Relaxed crystal structures

Ba2CoTeO6 (C2/m), relaxed in r2SCAN+U:
{"group": "C2/m", "cell": {"a": 10.09, "b": 5.801, "c": 14.312, "beta": 90.14}, "sites": [["Ba", "4i", 0.0008, 0, 0.7508], ["Ba", "4i", 0.3303, 0, 0.3998], ["Ba", "4i", 0.3334, 0, 0.0887], ["Co", "2a", 0, 0, 0], ["Co", "4i", 0.3359, 0, 0.6487], ["Te", "2c", 0, 0, 0.5], ["Te", "4i", 0.3334, 0, 0.8403], ["O", "4i", 0.1601, 0, 0.5738], ["O", "4i", 0.1739, 0, 0.9141], ["O", "4i", 0.4857, 0, 0.7577], ["O", "8j", 0.073, 0.2343, 0.4195], ["O", "8j", 0.0884, 0.2611, 0.084], ["O", "8j", 0.2416, 0.2716, 0.2445]]}

SrCo2(AsO4)2 (I41cd), relaxed in r2SCAN+U:
{"group": "I4_1cd", "cell": {"a": 12.285, "c": 8.318}, "sites": [["Sr", "8a", 0, 0, 0], ["Co", "16b", 0.3301, 0.3313, 0.2199], ["As", "16b", 0.258, 0.0759, 0.0894], ["O", "16b", 0.1488, 0.4969, 0.9951], ["O", "16b", 0.3444, 0.6691, 0.468], ["O", "16b", 0.1548, 0.679, 0.7165], ["O", "16b", 0.3316, 0.4965, 0.1869]]}

Sr2CoTeO6 (P21/c), relaxed in r2SCAN+U:
{"group": "P2_1/c", "cell": {"a": 5.654, "b": 5.622, "c": 9.744, "beta": 125.37}, "sites": [["Sr", "4e", 0.2533, 0.0151, 0.7503], ["Co", "2a", 0, 0, 0], ["Te", "2d", 0.5, 0, 0.5], ["O", "4e", 0.2047, 0.0064, 0.261], ["O", "4e", 0.269, 0.7174, 0.0293], ["O", "4e", 0.3143, 0.2374, 0.0295]]}

Co10Ge3O16 (R-3m), relaxed in r2SCAN+U:
{"group": "R-3m", "cell": {"a": 5.961, "c": 28.994}, "sites": [["Co", "3a", 0, 0, 0], ["Co", "9d", 0.5, 0, 0.5], ["Co", "18h", 0.1633, 0.8367, 0.5853], ["Ge", "3b", 0, 0, 0.5], ["Ge", "6c", 0, 0, 0.311], ["O", "6c", 0, 0, 0.1236], ["O", "6c", 0, 0, 0.3727], ["O", "18h", 0.1496, 0.8504, 0.4622], ["O", "18h", 0.1639, 0.8361, 0.7079]]}

La2CoO4 (P42/ncm), relaxed in r2SCAN+U:
{"group": "P4_2/ncm", "origin": 2, "cell": {"a": 5.573, "c": 12.579}, "sites": [["La", "8i", 0.9865, 0.9865, 0.3622], ["Co", "4d", 0, 0, 0], ["O", "4a", 0.75, 0.25, 0], ["O", "4e", 0.25, 0.25, 0.9772], ["O", "8i", 0.047, 0.047, 0.1815]]}
